Relaxed structures: amorphous Al37Si34B29 oxynitride with 24% N

A learned potential made each cell by melting and quenching, and DFT then relaxed it at 0 K.

A cell of the glass, with its volume free (Al15B12N15O46Si14), relaxed in r2SCAN+rVV10:
102
Lattice="10.7532 0 0 0 10.7532 0 0 0 10.7532" pbc="T T T"
B 5.888 3.609 0.007
B 7.034 7.048 0.081
O 2.049 0.83 0.304
Al 1.538 6.561 0.285
O 7.027 0.735 0.361
N 9.831 10.031 0.5
Si 5.24 8.733 0.913
O 4.59 1.535 0.959
N 6.828 8.03 0.952
Si 10.417 8.543 1.128
O 6.505 3.476 1.186
O 2.606 3.32 1.299
O 4.158 7.645 1.403
B 9.195 0.029 1.55
Si 5.883 0.792 1.512
O 9.396 1.443 1.541
Al 2.987 1.531 1.633
O 1.183 8.776 1.633
B 10.083 2.496 1.871
N 2.013 5.999 1.939
O 5.392 10.012 1.908
N 10.686 3.586 2.153
O 9.479 7.757 2.153
Al 1.516 4.319 2.428
B 6.721 3.031 2.501
Si 3.345 6.779 2.541
Al 7.936 8.417 2.559
N 8.394 10.228 2.598
N 6.664 1.621 2.78
O 2.637 0.422 3.001
Al 1.976 9.474 2.96
O 4.432 5.896 3.318
O 4.1 3.054 3.426
O 6.811 3.979 3.454
O 2.899 7.987 3.591
Si 7.672 0.564 3.683
Al 5.207 4.451 3.802
O 7.139 7.556 3.839
O 0.9 9.972 4.278
N 1.847 4.06 4.356
O 8.777 1.355 4.604
O 6.673 10.44 4.586
Si 3.256 3.134 4.806
B 6.242 7.231 4.751
Al 2.223 0.295 4.982
Al 5.185 9.88 5.126
B 0.999 4.645 5.193
O 5.237 8.127 5.154
O 3.447 9.755 5.156
O 6.164 5.973 5.39
Al 3.342 7.903 5.395
O 4.469 4.143 5.526
N 2.963 1.782 5.704
O 1.505 7.692 5.822
Al 0.464 9.184 5.755
B 8.787 1.581 5.951
N 0.32 5.405 6.057
O 9.608 8.957 6.229
Si 4.973 5.457 6.403
O 3.727 6.46 6.414
O 9.869 1.979 6.645
B 0.91 6.694 6.593
O 5.215 0.038 6.661
O 7.588 1.377 6.663
O 1.448 10.337 6.669
Al 3.952 1.274 7.136
Si 6.754 0.125 7.245
O 7.532 9.472 7.208
O 8.524 6.358 7.334
B 8.884 9.156 7.347
Si 9.974 5.601 7.492
O 4.952 2.549 7.653
N 5.779 4.856 7.902
N 0.392 6.834 7.881
O 3.094 9.037 7.931
B 2.054 10.098 7.952
Al 9.847 2.521 8.315
B 5.698 3.375 8.319
O 2.795 0.613 8.376
N 9.395 4.269 8.401
Al 7.77 5.22 8.445
O 9.478 9.221 8.615
O 6.365 0.456 8.761
O 4.454 6.937 8.999
O 1.021 9.852 8.97
O 0.412 1.574 9.142
Al 0.414 8.171 9.093
O 8.793 1.337 9.263
Si 3.589 8.287 9.289
Si 5.317 5.68 9.434
O 2.794 2.839 9.474
N 6.505 3.041 9.535
Si 1.997 1.447 9.599
Al 10.145 10.718 9.562
Si 7.203 1.44 9.7
N 6.946 6.087 9.908
O 2.209 7.812 9.963
O 1.996 5.153 10.123
O 4.615 9.174 10.214
N 4.691 4.506 10.508
Si 3.009 4.017 10.585
O 10.673 7.418 10.646

A cell of the glass, with its volume free (Al15B11N14O46Si14), relaxed in r2SCAN+rVV10:
100
Lattice="10.5699 0 0 0 10.5699 0 0 0 10.5699" pbc="T T T"
O 6.32 6.814 0.094
O 3.989 6.642 0.354
Si 9.104 1.495 0.505
O 6.637 9.791 0.813
O 0.064 0.889 0.856
Al 6.296 1.14 0.941
O 8.336 5.37 0.948
O 2.397 8.979 0.876
N 7.859 1.903 1.524
Al 3.356 7.697 1.551
Al 7.894 3.719 1.723
O 4.923 1.266 2.109
O 2.618 1.274 2.249
O 6.343 4.232 2.212
O 10.232 6.801 2.213
Si 6.492 8.878 2.227
B 3.683 2.085 2.301
O 2.13 6.535 2.315
O 4.759 8.795 2.336
Al 0.931 0.914 2.508
B 0.788 6.207 2.474
N 3.779 3.454 2.647
Al 8.637 6.137 2.596
N 7.567 7.695 2.609
O 0.833 4.789 2.9
O 8.922 4.319 3.076
Al 2.662 4.878 3.105
O 0.105 2.293 3.185
Si 5.143 4.314 3.221
O 4.328 5.868 3.206
Al 4.775 10.422 3.224
O 6.586 10.129 3.361
O 0.857 10.074 3.497
Si 10.33 3.74 3.699
B 8.359 7.939 3.84
N 9.016 9.115 4.213
O 8.521 6.666 4.467
Si 0.13 9.116 4.576
O 0.726 7.584 4.711
O 5.454 7.644 4.69
O 4.428 0.214 4.833
O 2.533 4.723 4.816
Si 4.726 6.178 4.828
Al 7.837 10.349 4.792
N 5.53 4.675 4.887
O 10.334 3.908 5.298
O 6.294 2.211 5.417
O 8.786 0.995 5.662
Si 4.893 1.412 5.807
O 3.739 2.539 5.77
B 2.429 5.559 5.858
N 3.498 6.562 5.972
Si 6.427 3.758 6.082
O 0.329 9.547 6.139
N 6.757 9.59 6.134
O 7.833 4.534 6.173
Si 5.915 8.156 6.15
Al 8.213 6.255 6.259
Al 0.588 7.251 6.453
Si 0.393 4.228 6.769
N 1.349 5.577 6.773
O 6.646 6.911 6.821
B 3.317 7.729 6.772
O 4.464 8.537 7.023
O 1.274 2.824 7.125
O 2.088 0.716 7.241
Si 8.976 1.043 7.251
Al 3.022 2.269 7.292
N 9.511 7.107 7.263
O 2.124 8.163 7.271
N 4.931 0.958 7.481
B 0.974 1.493 7.497
B 7.167 9.736 7.462
N 5.82 3.623 7.713
Al 1.155 9.704 7.665
O 8.176 2.313 7.889
O 8.323 10.253 7.865
O 9.948 4.24 8.014
N 10.456 0.906 8.116
Al 4.747 9.895 8.27
B 9.482 7.779 8.511
Si 5.13 2.286 8.608
O 6.416 9.335 8.602
B 6.146 4.669 8.672
Si 8.698 3.575 8.772
O 10.433 8.826 8.775
O 3.576 2.705 8.87
N 7.528 4.818 9.129
O 5.102 5.358 9.253
O 1.705 10.148 9.498
N 8.526 7.622 9.638
O 3.952 9.553 9.725
Al 10.545 10.37 9.788
O 5.879 1.76 9.946
Al 7.642 9.23 9.958
O 9.294 2.864 10.157
Si 7.775 6.196 10.177
O 8.789 0.052 10.253
B 5.099 6.271 10.294
B 2.703 9.552 10.259

A cell of the glass, with its volume free (Al15B12N15O46Si14), relaxed in r2SCAN+rVV10:
102
Lattice="10.4232 0 0 0 10.4232 0 0 0 10.4232" pbc="T T T"
O 10.383 7.924 0.217
O 5.409 8.795 0.397
N 0.763 5.655 0.491
O 7.132 6.783 0.649
O 2.801 3.864 0.742
Al 4.232 7.325 0.685
N 8.686 1.829 0.996
O 2.796 8.26 0.989
Si 10.02 2.83 1.106
Al 7.137 8.885 1.243
Si 1.289 0.668 1.259
O 0.013 10.09 1.321
O 4.434 1.935 1.375
N 5.406 4.409 1.402
B 10.231 5.44 1.583
Si 10.227 8.5 1.728
Si 4.026 3.479 1.831
O 0.822 2.072 1.903
O 9.71 4.216 1.888
Al 6.23 5.858 2.094
O 2.454 0.109 2.227
O 7.315 0.179 2.199
B 8.176 1.281 2.206
O 9.742 6.493 2.278
O 8.65 8.401 2.325
N 4.794 6.941 2.39
Si 2.513 8.912 2.423
O 6.13 8.852 2.909
B 4.945 8.166 3.006
N 1.04 8.309 2.978
B 8.753 7.113 3.199
O 3.374 3.312 3.285
O 8.555 1.751 3.425
O 7.476 6.387 3.385
B 6.563 10.209 3.499
O 3.787 8.905 3.551
O 5.521 0.632 3.83
O 1.418 4.909 3.851
Al 1.916 3.152 4.195
O 10.21 10.162 4.293
Si 9.651 1.256 4.505
O 0.397 2.321 4.477
N 9.445 7.426 4.541
Si 0.302 8.629 4.505
Al 4.132 0.065 4.629
O 7.43 9.843 4.585
B 0.927 5.499 4.837
O 6.219 4.564 4.936
O 2.847 1.187 5.103
Al 6.81 6.195 5.081
B 9.483 6.45 5.603
O 1.211 8.535 5.822
B 7.91 10.176 5.782
N 8.751 0.996 5.981
N 0.328 5.812 6.002
O 5.658 7.008 6.005
O 1.881 3.371 6.117
B 6 3.931 6.078
O 4.708 9.545 6.052
O 8.277 6.037 6.18
Si 2.19 1.772 6.486
O 4.792 3.546 6.585
O 7.157 3.686 6.952
Al 4.569 7.905 6.951
N 7.533 9.456 6.997
O 0.881 1.097 7.083
Al 7.683 1.98 7.216
Al 0.776 4.382 7.246
Si 5.907 10.009 7.191
N 5.988 1.261 7.285
O 3.042 7.064 7.267
Al 9.817 0.403 7.439
Al 1.318 8.383 7.578
Si 4.77 2.375 7.746
N 3.24 1.62 7.795
O 9.592 4.177 7.841
Al 8.125 5.054 7.762
O 10.049 9.118 7.945
O 2.429 9.494 8.261
N 5.314 8.93 8.378
O 8.732 1.304 8.539
Al 8.381 8.652 8.479
N 2.031 4.667 8.58
Si 2.842 6.157 8.633
O 8.228 6.896 8.817
Si 2.758 0.448 8.936
O 1.423 7.133 9.019
N 5.019 2.959 9.308
O 6.935 5.129 9.293
B 5.077 9.436 9.648
N 4.155 6.169 9.684
O 4.207 0.234 9.807
B 7.423 6.333 9.81
Al 5.241 4.644 9.994
O 1.746 0.85 10.132
Al 8.127 0.761 10.088
O 0.351 3.191 10.133
O 8.08 9.374 10.116
O 6.438 0.854 10.227
Si 1.579 4.274 10.183
B 0.725 6.898 10.227
Si 5.1 1.659 10.384

A cell of the glass, with its volume free (Al14B12N14O44Si13), relaxed in r2SCAN+rVV10:
97
Lattice="10.6274 0 0 0 10.6274 0 0 0 10.6274" pbc="T T T"
O 9.753 3.132 0.121
Al 0.8 2.723 0.162
Al 5.867 3.107 0.414
Si 3.621 8.55 0.671
Al 5.744 10.619 0.833
O 2.598 9.834 0.907
O 3.154 7.166 1.293
O 1.686 1.633 1.439
O 5.168 1.629 1.385
O 4.922 9.172 1.503
N 0.013 10.04 1.561
O 1.569 3.853 1.678
O 6.614 3.805 1.815
O 7.155 10.509 1.786
Si 1.552 10.624 1.85
B 2.231 2.725 2.172
O 8.838 8.573 2.294
B 10.117 9.048 2.457
B 0.908 4.533 2.81
Si 7.702 9.53 2.92
O 8.158 2.055 2.98
Al 2.823 6.717 2.971
Al 4.633 1.703 3.126
O 3.19 2.646 3.066
Si 7.189 3.371 3.201
N 1.216 5.813 3.246
Al 4.959 8.94 3.282
O 1.853 0.097 3.435
O 0.096 3.625 3.451
O 0.155 8.622 3.579
O 6.576 8.715 3.699
O 4.39 0.047 3.808
N 3.341 8.325 3.802
O 3.887 5.65 3.929
B 8.597 1.257 3.979
O 8.439 10.549 4.047
O 5.893 2.659 4.14
O 7.972 4.346 4.172
Si 2.91 9.846 4.29
Al 9.499 3.674 4.644
Al 0.889 5.82 5.015
O 9.181 1.901 5.097
Si 10.305 8.506 5.138
B 3.746 5.6 5.251
O 8.769 7.971 5.286
B 5.706 2.598 5.598
O 10.161 4.829 5.811
O 0.641 7.367 5.79
O 4.646 1.893 5.939
O 2.441 5.497 5.891
N 10.549 9.982 5.933
N 2.581 10.026 5.984
O 4.768 5.593 6.145
O 6.618 3.181 6.448
O 6.414 7.279 6.431
Al 9.473 0.752 6.508
B 1.192 9.997 6.578
Si 7.981 7.658 6.671
Al 3.722 0.854 6.968
B 5.668 6.228 6.956
B 3.399 9.15 7.008
Si 9.744 5.219 7.431
O 7.897 1.201 7.455
O 10.574 1.668 7.464
Al 2.047 6.309 7.483
N 3.025 7.87 7.472
O 8.157 9.05 7.59
N 4.425 9.931 7.601
Si 7.561 2.843 7.739
N 8.61 6.439 7.651
O 0.584 5.547 8.011
O 1.253 10.103 7.956
N 2.608 1.734 8.074
N 8.902 3.817 8.076
O 3.708 3.878 8.14
N 5.798 5.769 8.324
Si 1.109 1.049 8.373
B 2.73 3.033 8.644
B 3.526 7.592 8.769
Si 4.455 5.009 9.049
B 4.792 9.699 8.982
Al 7.217 0.71 9.107
O 3.224 6.199 9.053
Al 7.399 6.247 9.139
Si 8.581 8.779 9.174
N 7.155 2.59 9.529
O 10.131 8.624 9.592
O 1.895 3.402 9.653
N 4.111 8.532 9.664
N 5.689 10.584 9.659
Si 8.59 3.699 9.822
O 7.478 7.844 9.833
O 8.531 10.398 9.789
O 0.557 0.982 9.931
O 7.992 5.094 10.291
O 4.792 4.302 10.445
Al 10.219 10.168 10.43

A cell of the glass, with its volume free (Al15B11N14O46Si14), relaxed in r2SCAN+rVV10:
100
Lattice="10.5334 0 0 0 10.5334 0 0 0 10.5334" pbc="T T T"
O 6.58 0.913 -0.001
O 9.598 5.989 0.119
B 5.672 8.087 0.178
O 3.527 1.375 0.25
N 10.334 3.659 0.334
O 2.886 8.961 0.306
Si 4.214 4.335 0.511
O 5.405 6.763 0.501
B 1.56 8.778 0.532
Si 6.297 2.309 0.828
Al 9.282 2.176 0.895
B 9.773 4.869 0.875
O 6.351 8.881 1.032
O 7.732 2.938 1.103
O 9.184 8.503 1.06
O 3.066 3.778 1.461
B 5.986 6.086 1.525
O 1.045 9.403 1.716
Si 3.899 1.281 1.806
O 5.245 4.928 1.808
Al 7.632 8.166 1.898
O 9.325 4.828 2.136
N 9.578 0.974 2.211
N 5.274 2.18 2.175
N 7.177 6.449 2.161
O 3.878 10.254 2.265
Al 9.858 9.716 2.419
O 2.555 1.621 2.761
Si 8.139 5.391 3.024
Al 1.932 10.403 3.013
Al 2.425 3.448 3.061
Al 5.435 3.718 3.285
O 0.906 4.181 3.263
O 8.355 8.865 3.353
O 7.199 4.166 3.541
B 9.943 1.291 3.57
Al 4.495 9.308 3.602
O 4.965 7.657 3.726
O 3.779 4.301 4.029
O 2.704 9.092 3.985
N 0.333 0.156 4.096
O 8.857 6.07 4.312
N 9.532 2.475 4.373
O 5.534 10.439 4.448
Si 0.338 3.529 4.637
B 7.892 8.605 4.691
O 5.865 2.752 4.752
B 5.691 7.111 4.751
Al 7.793 2.982 4.915
O 1.745 2.729 5.026
O 6.926 7.674 5.018
O 2.578 6.622 5.162
Si 5.774 1.232 5.3
Si 3.629 5.355 5.374
Si 2.495 8.226 5.393
N 5.238 5.963 5.554
O 8.477 9.281 5.656
O 7.353 1.319 5.805
N 0.033 4.695 5.839
Si 9.139 5.525 5.82
Si 0.653 10.459 5.837
O 1.098 8.836 5.972
O 7.828 4.455 6.106
O 3.803 8.79 6.176
O 2.132 0.632 6.305
O 4.468 1.339 6.297
Al 2.792 2.399 6.407
Al 8.386 0.099 6.678
N 2.947 4.408 6.692
Al 6.388 5.332 6.856
O 9.121 6.687 6.935
Al 3.629 10.359 6.855
N 10.107 0.565 6.959
Al 1.086 4.797 7.301
O 5.498 4.171 7.924
O 7.058 6.411 8.035
B 8.283 6.962 8.009
O 7.465 10.515 8.145
O 3.158 2.415 8.311
N 0.481 3.327 8.336
Al 3.738 4.147 8.322
O 0.988 6.147 8.402
Al 10.517 1.454 8.478
O 7.094 2.58 8.594
O 2.769 7.667 8.604
N 3.548 10.334 8.612
B 6.064 3.389 8.963
B 1.536 7.214 9.016
O 8.761 7.771 9.032
Si 7.533 1.114 9.239
Si 2.842 1.122 9.353
Si 3.601 8.849 9.363
O 1.261 0.938 9.533
O 5.155 8.503 9.535
B 0.214 3.634 9.59
O 9.118 1.37 9.719
O 3.5 5.035 9.779
N 0.829 7.948 10.13
N 5.458 3.377 10.252
Si 9.717 7.557 10.314

A cell of the glass, with its volume free (Al15B11N14O44Si13), relaxed in r2SCAN+rVV10:
97
Lattice="10.3631 0 0 0 10.3631 0 0 0 10.3631" pbc="T T T"
O 3.94 6.404 0.075
O 8.582 8.993 0.187
B 1.056 4.589 0.348
Al 8.516 0.347 0.546
Si 1.037 0.801 0.735
O 7.981 6.382 0.797
O 10.194 4.566 0.878
O 2.229 4.804 0.949
N 4.544 10.002 0.98
Si 7.99 7.976 1.247
O 6.305 8.286 1.208
O 9.904 1.151 1.302
O 2.191 7.895 1.264
Al 8.555 4.615 1.383
B 5.924 9.748 1.36
O 7.523 2.921 1.505
Al 2.916 6.338 1.547
N 6.957 0.284 1.707
N 2.213 0.521 1.935
B 3.514 10.169 2.01
O 5.661 4.696 2.439
Si 6.944 1.762 2.55
O 8.644 8.126 2.686
B 4.894 3.603 2.876
O 4.448 6.717 2.908
B 5.635 5.955 3.042
O 3.558 3.848 3.065
O 1.749 5.962 3.088
N 5.499 2.341 3.208
O 8.801 4.527 3.197
O 0.932 3.391 3.315
N 3.58 9.593 3.344
O 8.306 1.778 3.486
N 0.848 8.88 3.541
Si 1.986 10.202 3.51
Si 2.138 4.36 3.611
Al 9.667 2.982 3.705
O 6.738 6.385 3.693
Si 9.539 8.698 3.935
Si 1.285 7.302 4.042
Al 4.109 8.079 4.18
Al 8.259 5.772 4.357
O 1.785 0.953 4.695
N 9.918 7.046 4.681
N 8.916 9.839 4.896
Al 5.543 2.005 5.018
N 2.626 7.356 5.097
O 6.32 0.403 5.162
Al 8.157 1.116 5.191
O 2.427 4.594 5.222
O 5.433 8.485 5.197
O 9.936 2.225 5.321
O 7.169 2.752 5.414
B 6.116 9.488 5.728
O 7.931 4.982 5.891
Si 0.939 1.497 5.978
O 4.442 2.687 6.049
Si 2.397 6.059 6.181
B 10.185 7.045 6.174
B 7.525 3.757 6.298
Al 9.446 9.765 6.628
N 0.771 6.144 6.703
Al 3.295 3.661 6.791
O 0.584 0.243 6.91
O 8.362 0.833 7.011
O 1.808 2.572 6.977
N 9.432 7.982 7.006
O 6.717 9.288 6.961
N 3.407 5.469 7.357
O 7.498 3.339 7.622
B 8.704 7.345 7.972
Si 8.412 2.029 8.114
B 6.492 8.679 8.132
O 9.868 2.598 8.221
Al 0.52 5.956 8.477
O 9.07 6.098 8.524
O 7.471 7.682 8.523
Al 1.117 2.753 8.665
O 3.84 3.452 8.729
O 4.303 1.107 8.965
Al 4.147 5.28 8.99
N 5.462 8.879 9.054
O 1.123 4.468 9.24
O 5.848 5.918 9.192
B 4.513 2.403 9.311
O 2.911 9.172 9.342
Al 7.561 5.824 9.401
O 1.029 7.266 9.415
N 7.798 1.471 9.582
Si 4.281 9.969 9.613
O 1.609 1.871 10.036
O 7.788 4.235 10.05
O 5.458 2.81 10.239
Al 5.328 7.422 10.156
Si 1.692 8.476 10.2
Si 7.066 2.792 10.283
O 0.697 9.743 10.346
